Relaxed surfaces of CaNaNi2Ti8N12 (C2/m)

Miller indices refer to the conventional cell with roughly a = 31.9 Å, b = 3.1 Å, c = 5.3 Å, beta = 93.2°. A slab's termination, or an adsorbate's site, needn't be the most stable one. Unless it was free, the lattice is the bulk crystal's, which may come from another functional.

A (100) slab (2 Ca, 24 N, 2 Na, 4 Ni and 16 Ti atoms, net moment 2.6 μB), relaxed in r2SCAN:
48
Lattice="5.2673 0 0 0 6.077 0 0 0 31.0119" pbc="T T F"
Ni 4.474 4.577 8.492
Ni 1.827 6.064 8.491
N 3.582 0.012 9.193
N 0.955 4.546 9.193
N 0.997 1.507 9.263
N 3.632 3.059 9.259
Ti 2.811 1.613 10.139
Ti 0.175 2.949 10.15
Ti 0.039 0.037 10.235
Ti 2.672 4.524 10.225
N 4.488 1.532 11.519
N 1.847 3.03 11.532
N 4.462 4.584 11.577
N 1.818 6.056 11.588
Ti 0.999 1.519 12.804
Ti 3.602 3.047 12.777
Ti 0.949 4.584 12.822
Ti 3.558 6.051 12.792
N 2.723 1.528 13.798
N 0.064 3.036 13.845
N 2.726 4.56 13.81
N 0.067 6.074 13.855
Na 1.825 0 15.506
Ca 4.459 1.521 15.493
Na 1.825 3.039 15.506
Ca 4.459 4.556 15.518
N 3.583 0.003 17.156
N 0.925 1.517 17.202
N 3.586 3.041 17.167
N 0.927 4.549 17.214
Ti 0.093 0.026 18.22
Ti 2.701 1.493 18.19
Ti 0.048 3.03 18.235
Ti 2.651 4.558 18.207
N 1.833 0.021 19.424
N 4.455 1.493 19.435
N 1.804 3.047 19.48
N 4.43 4.545 19.493
Ti 0.978 1.553 20.787
Ti 3.612 6.04 20.777
Ti 3.476 3.128 20.862
Ti 0.84 4.465 20.873
N 2.653 4.57 21.749
N 2.695 1.531 21.819
N 0.019 3.018 21.753
N 0.069 6.065 21.818
Ni 1.823 0.013 22.521
Ni 4.443 1.5 22.52

A (100) slab (1 Ca, 12 N, 1 Na, 2 Ni and 8 Ti atoms, net moment 2.2 μB), relaxed in r2SCAN with the first 9 atoms held:
24
Lattice="3.0385 0 0 0 5.2673 0 0 0 29.2164" pbc="T T F"
N 1.519 2.722 12.009
N 0 0.066 12.055
Na 0 1.825 13.71
Ca 1.519 4.459 13.71
N 1.519 0.928 15.412
N 0 3.585 15.366
Ti 0 0.071 16.436
Ti 1.519 2.669 16.396
N 0 1.819 17.657
N 1.519 0.954 7.57
N 0 3.586 7.563
Ti 0 0.072 8.314
Ti 1.519 2.712 8.303
N 0 1.826 9.819
N 1.519 4.472 9.796
Ti 0 3.585 10.945
Ti 1.519 0.983 10.98
N 1.519 4.453 17.684
Ti 1.519 0.945 19.035
Ti 0 3.587 19.008
N 0 0.051 19.918
N 1.519 2.714 19.917
Ni 0 0.52 21.705
Ni 1.519 2.271 21.692

A (401) slab (3 Ca, 36 N, 3 Na, 6 Ni and 24 Ti atoms, net moment 4.7 μB), relaxed in r2SCAN with the first 24 atoms held:
72
Lattice="3.0385 0 0 1.5193 19.6034 0 0 0 26.8031" pbc="T T F"
N 1.519 10.999 11.806
Ti 3.039 15.534 11.811
N 1.519 13.89 11.92
N 1.519 1.538 12.047
Ti 3.039 12.37 11.956
Ti 3.039 5.917 12.145
Ca 3.039 9.144 12.051
N 1.519 16.749 12.054
N 1.519 4.397 12.181
Ti 3.039 2.753 12.29
N 1.519 7.288 12.295
Ni 1.519 0.297 13.4
N 3.039 12.574 13.946
Ti 1.519 17.013 13.987
Ti 1.519 13.905 14.052
N 3.039 15.427 14.063
N 3.039 3.089 14.207
Na 1.519 10.667 14.199
N 3.039 18.246 14.19
N 3.039 5.908 14.334
Ti 1.519 7.43 14.345
Ti 1.519 4.322 14.41
N 3.039 8.761 14.451
Ni 3.039 1.435 14.997
N 1.519 7.944 7.535
Ca 3.039 6.048 7.583
N 1.519 10.779 7.702
N 1.519 13.533 7.748
N 3.039 18.227 7.713
Ti 3.039 9.218 7.78
Ti 3.039 12.335 7.778
N 1.519 1.441 7.955
N 1.519 4.228 7.997
Ti 1.519 19.287 8.01
Ti 3.039 2.777 8.116
Ni 3.039 16.898 9.003
Ti 1.519 14.006 9.608
N 3.039 9.455 9.702
N 3.039 12.351 9.745
Ti 1.519 10.79 9.803
N 3.039 15.223 9.846
N 0 0 9.941
Na 1.519 7.566 9.898
N 3.039 2.847 10.03
Ti 1.519 4.461 10.016
Ti 1.519 1.188 10.143
N 3.039 5.718 10.113
Ni 1.519 17.914 10.645
N 1.519 14.056 16.113
Ti 3.039 18.652 16.099
N 1.519 16.964 16.23
Ti 3.039 15.36 16.319
N 3.039 0.241 16.366
N 1.519 4.547 16.356
Ti 3.039 8.997 16.413
Ca 3.039 12.237 16.404
N 1.519 7.428 16.509
Ti 3.039 5.753 16.582
N 1.519 10.372 16.584
Ni 1.519 3.101 17.539
Ti 1.519 17.044 18.147
N 3.039 15.667 18.218
Ti 3.039 0.522 18.281
N 3.039 18.433 18.31
Ti 1.519 7.456 18.458
Ti 1.519 10.52 18.546
N 1.519 1.622 18.621
N 3.039 6.11 18.568
N 3.039 8.862 18.57
N 3.039 11.69 18.737
Ni 3.039 4.294 18.838
Na 1.519 13.777 18.896

A (201) slab (3 Ca, 36 N, 3 Na, 6 Ni and 24 Ti atoms, net moment 4.5 μB), relaxed in r2SCAN with the first 29 atoms held:
72
Lattice="3.0385 0 0 1.5193 17.1038 0 0 0 29.5571" pbc="T T F"
Ti 3.039 16.74 11.762
N 1.519 9.232 11.886
N 3.039 0.898 12.2
Na 1.519 2.807 12.434
N 3.039 4.716 12.668
N 3.039 13.486 12.982
Ti 1.519 5.977 13.105
N 3.039 7.448 13.498
Ti 1.519 14.6 13.522
Ti 1.519 9.002 13.823
N 3.039 16.219 13.83
Ni 3.039 11.944 13.98
Ti 3.039 0.596 14.177
N 3.039 10.145 14.329
N 1.519 1.885 14.666
Ca 3.039 3.742 14.896
N 1.519 5.6 15.125
N 1.519 14.444 15.463
Ti 3.039 6.889 15.615
Ni 1.519 12.644 15.812
N 1.519 8.37 15.961
Ti 3.039 15.586 15.968
N 3.039 0.037 16.293
Ti 3.039 9.988 16.269
Ti 1.519 1.507 16.686
N 1.519 11.103 16.809
N 3.039 2.769 17.123
Na 1.519 4.678 17.358
N 3.039 6.587 17.592
Na 1.519 1.728 6.449
N 3.039 3.032 7.677
N 3.039 11.684 8.043
Ti 1.519 4.097 8.278
Ti 1.519 12.641 8.607
N 3.039 5.628 8.656
Ni 3.039 10.107 9.023
N 3.039 14.352 8.984
Ti 1.519 6.969 9.111
N 3.039 8.277 9.33
Ti 1.519 15.606 9.478
N 3.039 17.014 9.741
Ca 3.039 1.731 9.769
N 1.519 3.655 10.177
N 1.519 12.503 10.555
Ti 3.039 4.95 10.714
Ni 1.519 10.712 10.838
N 1.519 6.498 11.003
Ti 3.039 13.59 11.057
Ti 3.039 8.162 11.321
N 1.519 15.221 11.365
N 3.039 15.35 17.889
Ti 1.519 7.766 18.047
N 3.039 9.351 18.42
Ti 1.519 16.413 18.468
Ti 1.519 10.982 18.733
N 1.519 0.971 18.777
Ni 3.039 13.86 18.932
Ti 3.039 2.571 19.11
N 3.039 12.069 19.231
N 1.519 3.794 19.603
N 1.519 7.565 20.023
Ca 3.039 5.734 20.178
Ti 3.039 8.97 20.295
N 1.519 16.268 20.428
Ti 1.519 0.504 20.664
Ni 1.519 14.445 20.74
N 1.519 10.218 20.787
N 3.039 1.781 21.107
Ti 3.039 11.923 21.181
Ti 1.519 3.377 21.596
N 1.519 12.88 21.737
N 3.039 4.366 22.032
